Relaxed crystal structures

Ni11V8O32 (P-1), relaxed in r2SCAN+U:
{"group": "P-1", "cell": {"a": 5.94, "b": 11.351, "c": 8.161, "alpha": 90.36, "beta": 90.3, "gamma": 90.59}, "sites": [["Ni", "1g", 0, 0.5, 0.5], ["Ni", "1e", 0.5, 0.5, 0], ["Ni", "1f", 0.5, 0, 0.5], ["Ni", "2i", 0.2438, 0.1244, 0.2437], ["Ni", "2i", 0.7486, 0.1238, 0.2431], ["Ni", "2i", 0.2512, 0.6301, 0.2524], ["Ni", "2i", 0.7503, 0.6312, 0.2515], ["V", "2i", -0.0043, 0.3717, 0.1192], ["V", "2i", 0.0011, 0.873, 0.3911], ["V", "2i", 0.5017, 0.8738, 0.1143], ["V", "2i", 0.4976, 0.3748, 0.3787], ["O", "2i", -0.0113, 0.2395, 0.2293], ["O", "2i", 0.0034, 0.7463, 0.2732], ["O", "2i", 0.5007, 0.7482, 0.2325], ["O", "2i", 0.4957, 0.248, 0.265], ["O", "2i", 0.005, -0.0081, 0.263], ["O", "2i", -0.0014, 0.4964, 0.2529], ["O", "2i", 0.4997, 0.4999, 0.245], ["O", "2i", 0.5064, 0.0068, 0.2518], ["O", "2i", 0.274, 0.125, 0.0006], ["O", "2i", 0.7224, 0.1241, 0.0147], ["O", "2i", 0.2673, 0.6187, 0.5017], ["O", "2i", 0.7364, 0.6191, 0.5022], ["O", "2i", 0.2356, 0.6187, 0.0011], ["O", "2i", 0.7712, 0.62, -0.0011], ["O", "2i", 0.2385, 0.121, 0.496], ["O", "2i", 0.7604, 0.1203, 0.4801]]}

Sr5V3O13 (P-6), no spin, relaxed in r2SCAN+U:
{"group": "P-6", "cell": {"a": 10.126, "c": 7.37}, "sites": [["Sr", "2g", 0, 0, 0.2455], ["Sr", "2h", "1/3", "2/3", 0.2488], ["Sr", "3j", 0.4339, 0.102, 0], ["Sr", "3k", 0.402, 0.3427, 0.5], ["V", "3j", 0.077, 0.7107, 0], ["V", "3k", 0.0264, 0.3014, 0.5], ["O", "2i", "2/3", "1/3", 0.1029], ["O", "3j", 0.1761, 0.1717, 0], ["O", "3j", 0.1893, 0.4614, 0], ["O", "3k", 0.0777, 0.8743, 0.5], ["O", "3k", 0.1469, 0.4956, 0.5], ["O", "6l", 0.0241, 0.5958, 0.1864], ["O", "6l", 0.3346, 0.0933, 0.3191]]}

Pb5V3O13 (P-1), relaxed in r2SCAN+U:
{"group": "P-1", "cell": {"a": 7.407, "b": 10.066, "c": 10.09, "alpha": 119.67, "beta": 90.13, "gamma": 90.32}, "sites": [["Pb", "2i", 0.0066, 0.3158, 0.1587], ["Pb", "2i", 0.2452, 0.2442, 0.5043], ["Pb", "2i", 0.2483, 0.774, 0.2629], ["Pb", "2i", 0.2545, 0.9999, 0.7243], ["Pb", "2i", 0.49, 0.3413, 0.1624], ["V", "2i", 0.2438, 0.6252, 0.521], ["V", "2i", 0.2454, 0.4026, 0.8769], ["V", "2i", 0.2617, 0.9736, 0.0963], ["O", "2i", 0.0572, 0.7407, 0.5849], ["O", "2i", 0.0715, 0.9088, 0.1421], ["O", "2i", 0.0803, 0.3233, 0.74], ["O", "2i", 0.2196, 0.5973, 0.9785], ["O", "2i", 0.2403, 0.5057, 0.3285], ["O", "2i", 0.2447, 0.3214, 0.9932], ["O", "2i", 0.255, 0.0179, 0.4827], ["O", "2i", 0.2562, 0.5203, 0.6146], ["O", "2i", 0.2641, 0.171, 0.1878], ["O", "2i", 0.2655, 0.8919, 0.9023], ["O", "2i", 0.4215, 0.7502, 0.5733], ["O", "2i", 0.4385, 0.9013, 0.1515], ["O", "2i", 0.4421, 0.3685, 0.7793]]}

Pb5V3O12F (P-1), no spin, relaxed in r2SCAN+U:
{"group": "P-1", "cell": {"a": 7.434, "b": 10.206, "c": 10.196, "alpha": 120.06, "beta": 90.16, "gamma": 90.21}, "sites": [["Pb", "2i", 0.01, 0.3246, 0.164], ["Pb", "2i", 0.251, 0.2486, 0.5079], ["Pb", "2i", 0.2535, 0.7597, 0.2518], ["Pb", "2i", 0.2568, 0.9917, 0.7394], ["Pb", "2i", 0.4914, 0.341, 0.1677], ["V", "2i", 0.2465, 0.6243, 0.5258], ["V", "2i", 0.2498, 0.4018, 0.8749], ["V", "2i", 0.2573, 0.9734, 0.0971], ["O", "2i", 0.0591, 0.7341, 0.5927], ["O", "2i", 0.0681, 0.9097, 0.1403], ["O", "2i", 0.0734, 0.3393, 0.7507], ["O", "2i", 0.246, 0.5966, 0.9772], ["O", "2i", 0.2422, 0.5062, 0.3322], ["O", "2i", 0.2469, 0.3265, 0.9928], ["F", "2i", 0.2531, 0.0006, 0.5], ["O", "2i", 0.2648, 0.5224, 0.6181], ["O", "2i", 0.2549, 0.1669, 0.1727], ["O", "2i", 0.2726, 0.8808, 0.9026], ["O", "2i", 0.4218, 0.7501, 0.581], ["O", "2i", 0.4312, 0.9145, 0.1664], ["O", "2i", 0.4372, 0.3509, 0.763]]}

Ni17V12O48 (C2/m), relaxed in r2SCAN+U:
{"group": "C2/m", "cell": {"a": 11.373, "b": 5.923, "c": 24.587, "beta": 90.3}, "sites": [["Ni", "2a", 0, 0, 0], ["Ni", "4i", 0.0031, 0, 0.3348], ["Ni", "4i", 0.4984, 0, 0.8322], ["Ni", "8j", 0.1214, 0.2531, 0.5803], ["Ni", "8j", 0.1294, 0.2501, 0.9162], ["Ni", "8j", 0.1333, 0.2498, 0.2515], ["V", "4i", 0.122, 0, 0.7928], ["V", "4i", 0.1254, 0, 0.128], ["V", "4i", 0.1311, 0, 0.4609], ["V", "4i", 0.37, 0, 0.626], ["V", "4i", 0.3756, 0, 0.9602], ["V", "4i", 0.3792, 0, 0.2959], ["O", "4i", 0.0014, 0, 0.0824], ["O", "4i", 0.0019, 0, 0.2524], ["O", "4i", 0.0028, 0, 0.5834], ["O", "4i", 0.2401, 0, 0.5885], ["O", "4i", 0.2479, 0, 0.9229], ["O", "4i", 0.2485, 0, 0.7553], ["O", "4i", 0.2521, 0, 0.0906], ["O", "4i", 0.2523, 0, 0.258], ["O", "4i", 0.2639, 0, 0.4235], ["O", "4i", 0.4925, 0, 0.5846], ["O", "4i", 0.4979, 0, 0.7498], ["O", "4i", 0.4986, 0, 0.9147], ["O", "8j", 0.1159, 0.2656, 0.664], ["O", "8j", 0.1171, 0.2341, 0.8328], ["O", "8j", 0.1188, 0.2663, 0.9997], ["O", "8j", 0.1207, 0.2338, 0.168], ["O", "8j", 0.1224, 0.2627, 0.3342], ["O", "8j", 0.1249, 0.2233, 0.5007]]}
